Relaxed point defects in SrZn2O3 (Pmn21)

Each is one defect in a periodic cell, named by the atoms that it adds and removes. Nearby atoms may have rearranged, and its site needn't be the most stable one. Unless it was free, the lattice is the bulk crystal's, which may come from another functional.

Mn in place of one Zn atom (MnO36Sr12Zn23, charge +3, atomic moments summing to 1.9 μB), loosely relaxed in r2SCAN:
72
Lattice="0 9.1591 -5.3449 0 -9.1591 -5.3449 -10.1386 0 -5.3449" pbc="T T T"
Zn -8.301 -0.35 -13.469
Mn -10.131 2.351 -13.408
O -10.133 2.08 -11.724
O -10.137 -7.009 -11.493
O -5.075 -0.555 -11.517
O -8.439 -0.519 -11.509
O -6.786 2.16 -11.539
O -6.759 -3.547 -11.056
O -10.136 5.588 -11.059
O -10.135 -3.517 -11.026
Sr -8.431 -5.53 -10.932
Zn -3.388 0.34 -10.868
Sr -5.067 3.64 -10.872
Zn -8.417 -2.343 -10.766
Zn -5.067 -2.348 -10.763
Zn -10.134 0.216 -10.818
Zn -6.73 0.36 -10.819
Sr -8.436 3.636 -10.828
Zn -8.445 6.818 -10.773
O -6.694 -8.652 -8.863
O -1.667 -2.069 -8.858
O -3.445 0.502 -8.861
O -10.137 0.592 -8.888
O -8.475 7.086 -8.859
O -5.089 -2.194 -8.839
O -8.394 -2.106 -8.846
O -6.758 0.579 -8.84
O -0.002 0.779 -8.761
O -5.052 6.969 -8.838
O -8.776 -5.8 -8.37
O -5.015 -5.602 -8.388
O -1.332 3.373 -8.371
O -8.476 3.558 -8.376
O -5.118 3.558 -8.388
Sr -6.751 -3.634 -8.218
Sr -3.348 -3.583 -8.21
Sr -0.004 -3.552 -8.185
Sr -10.134 -3.447 -8.202
Zn -5.152 -0.421 -8.17
Zn -8.432 -0.312 -8.182
Sr -3.389 5.531 -8.217
Sr -6.789 5.578 -8.208
Zn -4.99 8.743 -8.164
Zn -3.286 -6.817 -8.066
Zn -1.838 -0.348 -8.116
Zn -6.856 2.356 -8.066
Zn -6.296 -7.009 -8.023
Zn -3.859 2.137 -8.018
O -3.395 -7.013 -6.153
O -5.061 -0.555 -6.177
O -8.454 -0.539 -6.177
O -1.689 -0.525 -6.16
O -6.739 2.151 -6.154
O -3.347 2.159 -6.197
O -1.681 8.618 -6.18
O -6.789 -3.562 -5.721
O -3.377 -3.548 -5.713
O -3.344 5.595 -5.722
Sr -1.704 -5.533 -5.58
Zn -6.746 0.345 -5.525
Zn -3.402 0.356 -5.484
Sr -5.066 3.64 -5.526
Sr -1.693 3.632 -5.487
Zn -1.716 -2.35 -5.417
Zn -5.066 -2.346 -5.418
Zn -1.687 6.816 -5.427
O -1.739 -2.113 -3.498
O -3.379 0.568 -3.502
O -1.665 3.552 -3.032
Zn -1.701 -0.318 -2.842
Zn -0.001 2.367 -2.728
Zn 0 0.328 -0.294

Mn in place of one Zn atom (MnO36Sr12Zn23, charge +1, atomic moments summing to 3.8 μB), loosely relaxed in r2SCAN:
72
Lattice="0 9.1591 -5.3449 0 -9.1591 -5.3449 -10.1386 0 -5.3449" pbc="T T T"
Zn -8.411 -0.337 -13.492
Zn -10.137 2.38 -13.417
O -10.131 -7.197 -11.465
O -8.455 -0.55 -11.512
O -5.075 -0.554 -11.518
O -10.137 2.141 -11.507
O -6.761 2.141 -11.515
O -6.771 -3.556 -11.061
Sr -8.449 -5.535 -10.898
Sr -8.444 3.604 -10.864
Sr -5.066 3.611 -10.889
Mn -10.132 -8.859 -10.817
Zn -8.447 -2.347 -10.755
Zn -5.08 -2.348 -10.76
Zn -6.758 0.346 -10.845
Zn -3.414 0.346 -10.839
Zn -8.43 6.803 -10.779
O -1.687 -2.107 -8.857
O -0.005 0.586 -8.883
O -8.454 7.052 -8.865
O -6.756 -8.61 -8.843
O -8.446 -2.146 -8.833
O -5.068 -2.143 -8.84
O -6.76 0.556 -8.844
O -3.389 0.551 -8.845
O -5.069 7.018 -8.84
O -8.445 -5.626 -8.411
O -5.053 -5.62 -8.392
O -5.082 3.542 -8.391
O -1.689 3.533 -8.411
O -8.485 3.526 -8.341
Sr -6.749 -3.621 -8.216
Sr -3.373 -3.6 -8.211
Sr 0 -3.572 -8.219
Zn -8.434 -0.345 -8.207
Zn -5.077 -0.347 -8.175
Sr -3.387 5.538 -8.221
Sr -6.766 5.561 -8.216
Zn -5.065 8.813 -8.173
Zn -6.752 -6.813 -8.09
Zn -3.393 -6.816 -8.077
Zn -1.732 -0.333 -8.147
Zn -10.131 2.342 -8.123
Zn -6.742 2.345 -8.078
Zn -3.384 2.347 -8.091
O -3.359 -7.018 -6.154
O -5.064 -0.554 -6.174
O -1.687 -0.55 -6.166
O -8.469 -0.519 -6.177
O -6.776 2.135 -6.155
O -3.374 2.141 -6.17
O -1.671 8.635 -6.169
O -3.366 -3.555 -5.716
O 0.001 -3.555 -5.721
O -6.766 -3.531 -5.723
O -3.371 5.624 -5.721
O 0.001 5.635 -5.725
Sr -1.685 -5.536 -5.551
Zn -6.722 0.342 -5.489
Zn -3.383 0.347 -5.498
Zn -0.002 0.343 -5.497
Sr -5.069 3.609 -5.547
Sr -1.687 3.602 -5.519
Zn -5.056 -2.346 -5.415
Zn -1.69 -2.347 -5.408
Zn -1.71 6.802 -5.426
O -1.692 -2.141 -3.485
O 0 0.546 -3.489
O -3.381 0.555 -3.497
O -1.646 3.522 -2.993
Sr -0.003 -3.616 -2.87
Zn -1.704 -0.342 -2.851

Mn in place of one Zn atom (MnO36Sr12Zn23, atomic moments summing to 4.6 μB), loosely relaxed in r2SCAN:
72
Lattice="0 9.1591 -5.3449 0 -9.1591 -5.3449 -10.1386 0 -5.3449" pbc="T T T"
O -10.137 0.473 -14.201
Sr -10.134 -3.614 -13.557
Zn -8.439 -0.357 -13.509
O -10.136 -7.032 -11.501
O -8.445 -0.548 -11.508
O -5.065 -0.55 -11.512
O -6.754 2.134 -11.508
O -10.135 -3.54 -11.061
O -6.753 -3.543 -11.063
O -10.136 5.614 -11.063
Zn -10.135 -8.843 -10.854
Sr -8.446 -5.545 -10.888
Sr -8.444 3.603 -10.885
Sr -5.067 3.605 -10.883
Zn -8.44 -2.345 -10.762
Zn -5.065 -2.345 -10.759
Zn -10.136 0.338 -10.837
Zn -6.754 0.338 -10.839
Zn -3.377 0.339 -10.839
Zn -8.439 6.808 -10.756
O -6.759 -8.611 -8.838
O -1.697 -2.155 -8.835
O -8.441 -2.136 -8.841
O -5.06 -2.136 -8.839
O -10.137 0.547 -8.838
O -6.755 0.548 -8.839
O -3.378 0.55 -8.838
O -8.438 7.006 -8.834
O -5.076 7.022 -8.837
O -8.405 -5.581 -8.388
O -5.059 -5.619 -8.388
O -8.449 3.535 -8.391
O -5.075 3.54 -8.389
O -1.729 3.581 -8.392
Sr -6.747 -3.598 -8.207
Sr -3.383 -3.618 -8.212
Zn -1.699 -0.359 -8.166
Zn -8.444 -0.341 -8.171
Zn -5.068 -0.342 -8.167
Mn -0.015 2.353 -8.153
Sr -6.757 5.538 -8.213
Sr -3.385 5.561 -8.208
Zn -5.069 8.817 -8.167
Zn -6.749 -6.813 -8.086
Zn -3.375 -6.817 -8.086
Zn -10.137 2.341 -8.08
Zn -6.766 2.343 -8.086
Zn -3.4 2.349 -8.087
O -3.375 -7.024 -6.163
O -8.438 -0.56 -6.174
O -5.068 -0.55 -6.167
O -1.689 -0.549 -6.165
O -6.759 2.136 -6.163
O -3.38 2.137 -6.164
O -0.001 2.133 -6.18
O -1.694 8.601 -6.174
O -6.753 -3.548 -5.717
O -3.379 -3.543 -5.718
O -3.379 5.611 -5.717
Sr -1.687 -5.545 -5.548
Zn -6.757 0.339 -5.495
Zn -3.379 0.34 -5.495
Sr -5.066 3.605 -5.534
Sr -1.69 3.605 -5.535
Zn -5.065 -2.345 -5.413
Zn -1.69 -2.345 -5.417
Zn -1.69 6.809 -5.412
O -1.694 -2.135 -3.496
O -3.381 0.549 -3.495
O -1.684 3.538 -3.041
Sr 0 -3.585 -2.865
Zn -1.693 -0.34 -2.827

Mn in place of one Zn atom (MnO36Sr12Zn23, charge +2, atomic moments summing to 2.9 μB), loosely relaxed in r2SCAN:
72
Lattice="0 9.1591 -5.3449 0 -9.1591 -5.3449 -10.1386 0 -5.3449" pbc="T T T"
O -10.135 0.648 -14.098
Zn -8.389 -0.344 -13.48
Mn -10.135 2.394 -13.485
O -10.135 2.062 -11.757
O -5.068 -0.556 -11.514
O -8.434 -0.521 -11.504
O -6.774 2.151 -11.537
O -6.755 -3.554 -11.064
O -10.134 -3.499 -11.068
Sr -8.447 -5.508 -10.896
Zn -3.378 0.34 -10.864
Sr -8.448 3.615 -10.877
Sr -5.074 3.639 -10.873
Zn -5.071 -2.353 -10.762
Zn -8.428 -2.337 -10.774
Zn -6.738 0.349 -10.821
Zn -8.44 6.814 -10.758
O -6.719 -8.671 -8.856
O -8.378 -2.092 -8.858
O -3.419 0.485 -8.856
O -10.135 0.591 -8.892
O -5.097 -2.202 -8.836
O -1.685 -2.099 -8.841
O -6.747 0.573 -8.835
O -5.041 6.957 -8.836
O -8.453 7.058 -8.844
O -8.773 -5.613 -8.364
O -5.027 -5.622 -8.389
O -8.475 3.54 -8.398
O -5.107 3.539 -8.389
O -1.355 3.55 -8.364
Sr -6.776 -3.658 -8.223
Sr -3.36 -3.603 -8.214
Sr 0.001 -3.572 -8.22
Sr -10.135 -3.417 -8.163
Zn -5.133 -0.423 -8.166
Zn -8.439 -0.308 -8.176
Sr -3.358 5.503 -8.221
Sr -6.78 5.557 -8.216
Zn -5.007 8.737 -8.167
Zn -3.282 -6.817 -8.064
Zn -1.742 -0.339 -8.137
Zn -6.857 2.35 -8.062
Zn -10.137 2.352 -8.054
Zn -6.332 -7.016 -8.034
Zn -3.814 2.136 -8.033
O -5.068 -0.555 -6.168
O -8.468 -0.543 -6.171
O -1.697 -0.527 -6.161
O -3.361 2.146 -6.194
O -1.671 8.614 -6.171
O -3.379 -7.006 -6.145
O 0.001 -7.011 -6.125
O -6.757 2.154 -6.143
O -6.786 -3.564 -5.729
O -3.379 -3.554 -5.717
O -3.35 5.593 -5.726
O 0 5.591 -5.678
Zn -0.002 -8.824 -5.519
Sr -1.688 -5.508 -5.55
Zn -6.76 0.34 -5.519
Zn -3.392 0.343 -5.479
Zn 0.001 0.263 -5.504
Sr -5.059 3.638 -5.528
Sr -1.686 3.611 -5.535
Zn -5.064 -2.353 -5.418
Zn -1.703 -2.343 -5.427
Zn -1.697 6.814 -5.41
O -1.753 -2.095 -3.512
O -3.386 0.565 -3.493
O -1.662 3.537 -3.054
Zn -1.69 -0.311 -2.83

Mn in place of one Zn atom (MnO36Sr12Zn23, charge -1, atomic moments summing to 4.1 μB), relaxed in r2SCAN:
72
Lattice="0 9.1591 -5.3449 0 -9.1591 -5.3449 -10.1386 0 -5.3449" pbc="T T T"
O -10.135 0.479 -14.205
Sr -10.134 -3.609 -13.547
Zn -8.438 -0.355 -13.516
O -5.066 -0.553 -11.52
O -8.448 -0.55 -11.517
O -6.757 2.137 -11.51
O -10.135 -3.556 -11.051
O -6.753 -3.559 -11.054
O -10.135 5.596 -11.05
Zn -10.135 -8.846 -10.859
Sr -8.444 -5.553 -10.881
Sr -8.445 3.598 -10.876
Sr -5.07 3.598 -10.873
Zn -8.441 -2.345 -10.766
Zn -5.065 -2.346 -10.762
Zn -10.137 0.336 -10.844
Zn -6.754 0.334 -10.847
Zn -3.378 0.335 -10.848
Zn -8.439 6.806 -10.759
O -6.76 -8.607 -8.847
O -1.692 -2.158 -8.838
O -8.437 -2.136 -8.844
O -5.057 -2.139 -8.84
O -10.136 0.551 -8.846
O -6.753 0.551 -8.847
O -3.373 0.554 -8.846
O -8.438 7.003 -8.836
O -5.075 7.02 -8.84
O -8.414 -5.574 -8.38
O -5.061 -5.602 -8.38
O -8.451 3.552 -8.383
O -5.075 3.557 -8.382
O -1.725 3.592 -8.384
Sr -10.134 -3.576 -8.196
Sr -6.747 -3.595 -8.196
Sr -3.377 -3.612 -8.202
Zn -1.698 -0.358 -8.173
Zn -8.443 -0.335 -8.177
Zn -5.066 -0.337 -8.175
Mn -0.019 2.357 -8.159
Sr -6.752 5.545 -8.203
Sr -3.384 5.566 -8.194
Zn -5.07 8.821 -8.175
Zn -6.742 -6.813 -8.088
Zn -3.374 -6.817 -8.088
Zn -10.135 2.341 -8.079
Zn -6.767 2.344 -8.088
Zn -3.406 2.349 -8.089
O -3.379 -7.02 -6.164
O 0.001 -7.028 -6.154
O -8.441 -0.563 -6.18
O -5.068 -0.552 -6.175
O -1.688 -0.55 -6.173
O -6.761 2.14 -6.165
O -3.38 2.141 -6.166
O -0.005 2.135 -6.187
O -1.693 8.598 -6.179
O -6.753 -3.566 -5.708
O -3.379 -3.558 -5.709
O -3.377 5.593 -5.705
Sr -1.695 -5.55 -5.544
Zn -6.757 0.336 -5.503
Zn -3.38 0.337 -5.502
Sr -5.069 3.598 -5.526
Sr -1.696 3.601 -5.52
Zn -5.067 -2.345 -5.417
Zn -1.691 -2.345 -5.42
Zn -1.691 6.807 -5.416
O -1.692 -2.136 -3.498
O -3.38 0.551 -3.503
O -1.685 3.552 -3.033
Zn -1.692 -0.335 -2.832
